Crystal record: PdNiSn (P-62m)

The starting structure is a guess, made by putting other elements into another crystal's structure, and relaxing or resizing it with learned potentials.

Method
Structure relaxed by r2SCAN in our DFT code. Relaxed separately: the hybrid HSE06 (our DFT code), PBEsol (our DFT code) and the machine-learned potential MACE-MPA-0.

Computing times, on virtual CPUs of a shared AMD EPYC server
Method | k-points | One run
r2SCAN (our DFT code) | 5×5×10 | 2 min on 1 CPU
r2SCAN (VASP) | 5×5×10 | not given
PBEsol (our DFT code) | 5×5×10 | 74 s on 1 CPU
r2SCAN+rVV10 (our DFT code) | 5×5×10 | 56 s on 1 CPU
TASK (VASP) | 5×5×10 | not given
HSE06 (our DFT code) | 5×5×10 | 68 s on 8 CPUs
MACE-MPA-0 | n/a | under 1 s on 1 CPU
PBEsol+DMFT (w2dynamics) | 12×6×6 | not given
One run is the wall time to compute the 9-atom cell from scratch, at fixed geometry with those k-points, plus any analysis of its bands, orbitals and charges, which differs between methods. DMFT's k-points and times are for primitive cells, which can have fewer atoms, and one run covers its bands and all the iterations of its loop.

The properties listed below are for a state with no moment on Ni. HSE06 tends to make a metal's bands too wide and its moments too large, so a GGA is often nearer to measurement. The density of states is a broadened average over interpolated bands, and can be 20% or more from the value at the Fermi level itself.

Structure
The crystal is hexagonal, P-62m (No. 189), with a = 7.094 Å, c = 3.216 Å. Its sites are Ni 3f (0, 0.2856, 0); Pd 3g (0, 0.6228, 1/2); Sn 1b (0, 0, 1/2), 2c (1/3, 2/3, 0).

Stability
At 0 K, MACE-MPA-0 finds no imaginary vibration in a supercell of 36 atoms.

Properties
Method | Formation energy (eV/atom) | Volume per atom (Å³) | Bulk modulus (GPa) | Density of states at E_F (states/eV per atom)
r2SCAN | −0.253 | 15.57 | n/a | 0.36
HSE06 | −0.427 | 15.51 | n/a | 0.26
PBEsol | −0.328 | 15.24 | n/a | 0.37
MACE-MPA-0 | −0.295 | 15.87 | 140 | n/a

It has no band gap in r2SCAN. It has none in HSE06 either. With 7×7×13 k-points in place of 5×5×10, r2SCAN gives a density of states at E_F of 0.32 states/eV per atom. Dynamical mean-field theory (PBEsol+DMFT in w2dynamics; U = 8.5 eV and J = 0.93 eV on Ni d; U = 5.1 eV and J = 0.7 eV on Pd d) describes the paramagnet at 600 K. Such results depend on U and J. The paramagnet is a Fermi liquid. It has a mass enhancement of 1.3 and no large unscreened d moment.